Relaxed point defects in KHf2N3 (I4/mmm)

Each is one defect in a periodic cell, named by the atoms that it adds and removes. Nearby atoms may have rearranged, and its site needn't be the most stable one. Unless it was free, the lattice is the bulk crystal's, which may come from another functional.

One N vacancy (Hf24K12N35), relaxed in PBEsol:
71
Lattice="0 0 10.9043 -2.0384 -10.1919 -5.4522 4.0768 -28.5374 -10.9043" pbc="T T T"
N 2.039 -36.713 -13.604
N 2.04 -32.612 -13.625
Hf 2.04 -34.652 -12.898
N 2.04 -34.652 -10.904
N 2.043 -30.571 -10.904
N 2.044 -26.504 -10.904
Hf 2.04 -34.652 -8.91
Hf 2.036 -30.579 -8.907
Hf 2.037 -26.498 -8.907
Hf 2.035 -22.426 -8.906
N 2.039 -36.713 -8.205
N 2.04 -32.612 -8.184
N 2.06 -28.538 -8.152
N 2.041 -24.465 -8.179
N -0.004 -22.419 -8.179
N 2.04 -20.382 -8.173
Hf 0 -20.383 -7.446
K 2.037 -34.652 -5.452
K 1.975 -30.639 -5.452
K 1.975 -26.436 -5.452
K 2.044 -22.417 -5.452
N 0.001 -20.382 -5.452
K 2.037 -18.344 -5.452
N 0.001 -16.307 -5.452
K 2.038 -14.269 -5.452
N -0.005 -12.225 -5.452
Hf 0 -20.383 -3.458
Hf 0.004 -16.303 -3.454
Hf 0.001 -12.231 -3.455
Hf 0.003 -8.151 -3.455
N 2.06 -28.538 -2.753
N 2.041 -24.465 -2.725
N -0.004 -22.419 -2.725
N 2.04 -20.382 -2.732
N -0.002 -18.347 -2.72
N 2.043 -16.31 -2.727
N -0.003 -14.264 -2.727
N -0.022 -10.191 -2.699
Hf 2.036 -30.579 -1.997
Hf 2.037 -26.498 -1.997
Hf 2.035 -22.426 -1.998
Hf 2.038 -18.347 -1.994
Hf 2.038 -14.269 -2
N 2.038 -22.423 0
K 0.001 -20.386 0
N 2.037 -18.348 0
K -0.005 -16.313 0
N 2.038 -14.269 0
K 0.063 -12.293 0
K 0.064 -8.09 0
K 0.002 -4.078 0
K 0 0 0
Hf 2.038 -18.347 1.994
Hf 2.038 -14.269 2
N -0.002 -18.347 2.72
N 2.043 -16.31 2.727
N -0.003 -14.264 2.727
N -0.022 -10.191 2.699
N -0.002 -6.117 2.732
N -0.001 -2.017 2.753
Hf 0 0 3.419
Hf 0.004 -16.303 3.454
Hf 0.001 -12.231 3.455
Hf 0.003 -8.151 3.455
Hf -0.001 -4.077 3.458
N -0.004 -8.158 5.452
N -0.002 -4.078 5.452
Hf -0.001 -4.077 7.446
Hf 0 0 7.485
N -0.002 -6.117 8.173
N -0.001 -2.017 8.152
